Relaxed structures: In0.25Ga0.75As/InAs0.625P0.375 on InP(001)

Each layer is strained to the substrate's lattice, and an alloy is one quasirandom cell.

A superlattice of the two layers (As41Ga17In31P7), relaxed in r2SCAN:
96
Lattice="8.3226 0 0 0 8.3226 0 0 0 35.3624" pbc="T T T"
In 8.282 0.002 0.71
Ga 4.199 4.2 0.696
Ga 8.28 4.161 0.707
Ga 4.209 8.281 0.705
As 2.08 4.167 1.974
As 6.235 4.16 2.149
As 2.183 8.316 2.054
As 6.149 0.001 2.227
Ga 6.226 6.226 3.549
In 2.101 2.101 3.558
Ga 6.212 2.095 3.575
In 2.092 6.22 3.57
As 8.229 2.079 5.01
As 4.271 6.23 5.016
As 8.21 6.242 4.993
As 4.249 2.09 5.053
Ga 4.211 4.178 6.367
Ga 8.266 4.174 6.359
Ga 4.213 8.303 6.373
Ga 8.269 8.308 6.363
As 2.089 4.248 7.633
As 2.079 8.231 7.659
As 6.244 0.001 7.794
As 6.228 4.16 7.768
In 2.101 2.093 9.12
Ga 6.229 2.097 9.13
Ga 2.098 6.222 9.099
Ga 6.232 6.226 9.122
As 8.317 6.152 10.436
As 8.219 2.173 10.525
As 4.179 6.241 10.512
As 4.272 2.078 10.598
Ga 4.211 4.178 11.917
Ga 8.269 4.185 11.911
Ga 4.221 8.303 11.924
In 8.273 8.299 11.927
As 2.076 4.162 13.17
As 2.185 0.002 13.258
As 6.239 4.185 13.373
As 6.149 8.306 13.457
In 2.092 2.105 14.771
Ga 6.223 2.1 14.774
In 2.101 6.219 14.767
Ga 6.216 6.227 14.802
As 4.257 2.102 16.233
As 8.221 2.078 16.207
As 8.229 6.247 16.199
As 4.25 6.222 16.25
In 4.199 0.006 17.789
In 4.2 4.156 17.821
In 8.28 4.171 17.776
In 8.28 8.314 17.793
As 2.069 4.169 19.312
As 2.082 8.316 19.322
As 6.25 4.17 19.4
As 6.236 8.314 19.408
In 2.076 2.09 20.882
In 6.244 2.088 20.943
In 2.113 6.233 20.913
In 6.205 6.234 20.976
As 0.015 2.107 22.48
As 4.143 2.104 22.473
As 0.014 6.22 22.472
P 4.142 6.217 22.451
In 4.152 8.27 23.937
In 0.006 0 23.995
In 4.153 4.212 24.026
In 0.005 4.167 24.083
P 2.096 4.18 25.532
P 6.224 4.18 25.523
As 2.097 8.308 25.528
As 6.224 8.308 25.517
In 2.122 2.122 27.015
In 6.199 2.121 27.015
In 2.078 6.204 27.064
In 6.243 6.205 27.063
As 0.003 2.091 28.544
P 4.158 2.084 28.522
P 0.003 6.228 28.535
P 4.158 6.24 28.52
In 4.152 4.163 29.974
In 0.011 8.27 30.05
In 4.152 8.321 29.99
In 0.012 4.211 30.072
As 2.125 4.183 31.596
As 6.202 4.183 31.554
As 2.103 8.302 31.616
As 6.222 8.302 31.577
In 2.115 2.095 33.147
In 6.216 2.096 33.091
In 2.167 6.228 33.212
In 6.165 6.228 33.154
As 8.3 2.179 34.638
As 8.3 6.144 34.643
As 4.194 2.076 34.741
P 4.196 6.244 34.769
